Relaxed surfaces of SrSnAs2 (I4/mcm)

Miller indices refer to the conventional cell with roughly a = 7.6 Å, c = 6.9 Å. A slab's termination, or an adsorbate's site, needn't be the most stable one. Unless it was free, the lattice is the bulk crystal's, which may come from another functional.

A (100) slab (12 As, 6 Sn and 6 Sr atoms), relaxed in r2SCAN+rVV10:
24
Lattice="6.9072 0 0 0 7.7367 0 0 0 25.9981" pbc="T T F"
As 3.454 2.328 7.621
As 0 5.408 7.621
Sn 1.727 3.868 8.917
Sn 5.18 3.868 8.917
Sr 1.727 0 9.306
Sr 5.18 0 9.306
As 0 2.459 10.413
As 3.454 5.278 10.413
As 3.454 1.464 11.61
As 0 6.272 11.61
Sn 1.727 0 12.999
Sn 5.18 0 12.999
Sr 1.727 3.868 12.999
Sr 5.18 3.868 12.999
As 0 1.464 14.388
As 3.454 6.272 14.388
As 3.454 2.459 15.585
As 0 5.278 15.585
Sr 1.727 0 16.692
Sr 5.18 0 16.692
Sn 1.727 3.868 17.081
Sn 5.18 3.868 17.081
As 0 2.328 18.377
As 3.454 5.408 18.377

A (110) slab (24 As, 12 Sn and 12 Sr atoms), relaxed in r2SCAN+rVV10:
48
Lattice="6.9072 0 0 0 10.9413 0 0 0 31.812" pbc="T T F"
Sr 5.18 0 8.217
Sr 5.18 5.471 8.217
As 6.638 2.735 8.332
As 3.723 8.206 8.332
Sn 1.563 2.735 10.262
Sn 1.89 8.206 10.262
As 3.304 0.75 10.441
As 3.304 4.721 10.441
As 0.15 6.221 10.441
As 0.15 10.191 10.441
Sn 5.05 2.735 10.517
Sn 5.311 8.206 10.517
As 6.898 2.735 12.411
As 3.463 8.206 12.411
Sr 5.18 0 13.145
Sr 5.18 5.471 13.145
Sr 1.727 0 13.196
Sr 1.727 5.471 13.196
As 3.44 2.735 13.885
As 0.014 8.206 13.885
As 6.88 0.715 15.906
Sn 1.708 2.735 15.906
Sn 5.155 2.735 15.906
As 6.88 4.755 15.906
As 3.481 6.186 15.906
Sn 1.746 8.206 15.906
Sn 5.205 8.206 15.906
As 3.481 10.226 15.906
As 3.44 2.735 17.927
As 0.014 8.206 17.927
Sr 1.727 0 18.616
Sr 1.727 5.471 18.616
Sr 5.18 0 18.667
Sr 5.18 5.471 18.667
As 6.898 2.735 19.401
As 3.463 8.206 19.401
Sn 5.05 2.735 21.295
Sn 5.311 8.206 21.295
As 3.304 0.75 21.371
As 3.304 4.721 21.371
As 0.15 6.221 21.371
As 0.15 10.191 21.371
Sn 1.563 2.735 21.55
Sn 1.89 8.206 21.55
As 6.638 2.735 23.48
As 3.723 8.206 23.48
Sr 5.18 0 23.595
Sr 5.18 5.471 23.595

A (112) slab (16 As, 8 Sn and 8 Sr atoms), relaxed in r2SCAN+rVV10:
32
Lattice="6.4696 0 0 0 10.9413 0 0 0 27.0814" pbc="T T F"
As 2.542 2.735 8.445
Sn 4.612 8.206 8.356
Sr 2.59 5.619 9.163
As 6.012 6.17 9.235
As 6.012 10.242 9.235
Sr 2.59 10.793 9.163
Sn 0.521 2.735 10.332
As 4.184 2.735 10.351
Sn 0.444 8.206 10.693
As 3.08 8.206 11.031
As 1.287 0.727 12.009
As 1.287 4.743 12.009
Sr 4.549 0.006 12.099
Sr 4.549 5.464 12.099
As 6.155 8.206 13.212
Sn 2.283 2.735 13.396
Sn 2.309 8.206 13.686
As 4.907 2.735 13.87
Sr 0.043 5.477 14.982
Sr 0.043 10.935 14.982
As 3.305 6.198 15.072
As 3.305 10.214 15.072
As 1.512 2.735 16.05
Sn 4.148 2.735 16.389
As 0.408 8.206 16.73
Sn 4.071 8.206 16.749
As 5.05 0.7 17.846
As 5.05 4.771 17.846
Sr 2.002 0.148 17.919
Sr 2.002 5.323 17.919
As 2.05 8.206 18.636
Sn 6.45 2.735 18.725

A (211) slab (16 As, 8 Sn and 8 Sr atoms), relaxed in r2SCAN+rVV10:
32
Lattice="6.4696 0 0 -0.9388 10.3288 0 0 0 26.2274" pbc="T T F"
As 0.482 1.128 7.808
Sr 3.049 6.91 7.88
Sn 3.014 1.631 7.994
As -0.334 6.958 8.234
As 4.034 3.856 8.474
As 3.032 9.754 9.001
Sn 0.381 9.353 9.157
Sr 0.897 4.195 9.296
Sr 5.505 1.703 10.76
Sn 5.193 6.808 10.773
As 2.54 6.533 10.976
As 2.285 2.031 11.427
As -0.461 9.144 11.69
As 5.895 4.649 12.136
Sn 3.252 4.341 12.31
Sr 2.754 9.517 12.319
Sn 1.374 1.874 13.917
Sr 0.933 7.027 13.909
As 5.201 1.567 14.092
As 4.148 7.401 14.537
As 2.341 4.184 14.801
As 1.148 10.011 15.251
Sr 5.591 4.512 15.468
Sn 4.964 9.736 15.455
Sr 3.729 2.021 16.931
Sn 3.306 7.192 17.071
As 0.655 6.79 17.226
As 0.592 2.359 17.753
As 4.022 9.586 17.993
Sn 1.612 4.584 18.234
Sr 0.638 9.634 18.347
As 4.144 5.088 18.419
